Relaxed crystal structures

Zr2SeS3 (R-3m), relaxed in r2SCAN+rVV10:
{"group": "R-3m", "cell": {"a": 7.459, "c": 17.945}, "sites": [["Zr", "3b", 0, 0, 0.5], ["Zr", "9e", 0.5, 0, 0], ["Se", "6c", 0, 0, 0.2434], ["S", "18h", 0.1736, 0.8264, 0.0814]]}

Sn2SeS3 (R-3m), relaxed in r2SCAN+rVV10:
{"group": "R-3m", "cell": {"a": 7.47, "c": 17.927}, "sites": [["Sn", "3b", 0, 0, 0.5], ["Sn", "9e", 0.5, 0, 0], ["Se", "6c", 0, 0, 0.2436], ["S", "18h", 0.1724, 0.8276, 0.0819]]}

ZrSeS (F-43m), relaxed in r2SCAN+rVV10:
{"group": "F-43m", "cell": {"a": 10.593}, "sites": [["Zr", "16e", 0.6228, 0.6228, 0.6228], ["S", "16e", 0.3805, 0.3805, 0.3805], ["Se", "16e", 0.8769, 0.8769, 0.8769]]}

SnSeS (F-43m), relaxed in r2SCAN+rVV10:
{"group": "F-43m", "cell": {"a": 10.613}, "sites": [["Sn", "16e", 0.6229, 0.6229, 0.6229], ["S", "16e", 0.3798, 0.3798, 0.3798], ["Se", "16e", 0.8777, 0.8777, 0.8777]]}

Sn4Se3S5 (R3m), relaxed in r2SCAN+rVV10:
{"group": "R3m", "cell": {"a": 7.441, "c": 18.381}, "sites": [["Sn", "3a", 0, 0, 0.6234], ["Sn", "9b", 0.8316, 0.1684, 0.7927], ["S", "3a", 0, 0, 0.3803], ["S", "9b", 0.5052, 0.4948, 0.8741], ["S", "3a", 0, 0, 0.8701], ["Se", "9b", 0.1717, 0.8283, 0.7074]]}

Sn4Se3S5 (R3m), relaxed in r2SCAN:
{"group": "R3m", "cell": {"a": 7.495, "c": 18.53}, "sites": [["Sn", "3a", 0, 0, 0.6234], ["Sn", "9b", 0.8315, 0.1685, 0.7929], ["S", "3a", 0, 0, 0.3817], ["S", "9b", 0.5067, 0.4933, 0.8739], ["S", "3a", 0, 0, 0.869], ["Se", "9b", 0.1703, 0.8297, 0.708]]}

Zr4Se3S5 (R3m), relaxed in r2SCAN+rVV10:
{"group": "R3m", "cell": {"a": 7.434, "c": 18.351}, "sites": [["Zr", "3a", 0, 0, 0.6233], ["Zr", "9b", 0.8319, 0.1681, 0.7934], ["S", "3a", 0, 0, 0.3813], ["S", "9b", 0.5059, 0.4941, 0.8737], ["S", "3a", 0, 0, 0.8685], ["Se", "9b", 0.1708, 0.8292, 0.7073]]}

Zr2SeS3 (Imm2), relaxed in r2SCAN+rVV10:
{"group": "Imm2", "cell": {"a": 7.384, "b": 7.466, "c": 10.459}, "sites": [["Zr", "4c", 0.2497, 0, 0.6239], ["Zr", "4d", 0, 0.2459, 0.3757], ["S", "4c", 0.2427, 0, 0.3789], ["S", "4d", 0, 0.2396, 0.6215], ["Se", "4c", 0.2418, 0, 0.8815], ["S", "4d", 0, 0.2613, 0.1311]]}

SnSeS (Pnma), relaxed in r2SCAN+rVV10:
{"group": "Pnma", "cell": {"a": 12.768, "b": 3.806, "c": 5.976}, "sites": [["Sn", "4c", 0.1312, 0.25, 0.9911], ["Se", "4c", 0.9572, 0.25, 0.2607], ["S", "4c", 0.2959, 0.25, 0.7313]]}

Sn4Se3S5 (P3m1), relaxed in r2SCAN+rVV10:
{"group": "P3m1", "cell": {"a": 7.445, "c": 6.075}, "sites": [["Sn", "1a", 0, 0, 0], ["Sn", "3d", 0.5009, 0.4991, 0.0033], ["Se", "3d", 0.166, 0.834, 0.2656], ["S", "1c", "2/3", "1/3", 0.2401], ["S", "3d", 0.8329, 0.1671, 0.7627], ["S", "1b", "1/3", "2/3", 0.765]]}

Sn4Se3S5 (Cm), relaxed in r2SCAN+rVV10:
{"group": "Cm", "cell": {"a": 12.798, "b": 7.544, "c": 7.396, "beta": 124.74}, "sites": [["Sn", "2a", 0, 0, 0], ["Sn", "2a", 0, 0, 0.4988], ["Sn", "4b", 0.2492, 0.2484, 0.4996], ["Se", "2a", 0.2561, 0, 0.2457], ["Se", "2a", 0.7443, 0, 0.2371], ["Se", "2a", 0.7439, 0, 0.7535], ["S", "2a", 0.2456, 0, 0.737], ["S", "4b", 0.0042, 0.2393, 0.2542], ["S", "4b", 0.4949, 0.2611, 0.7449]]}
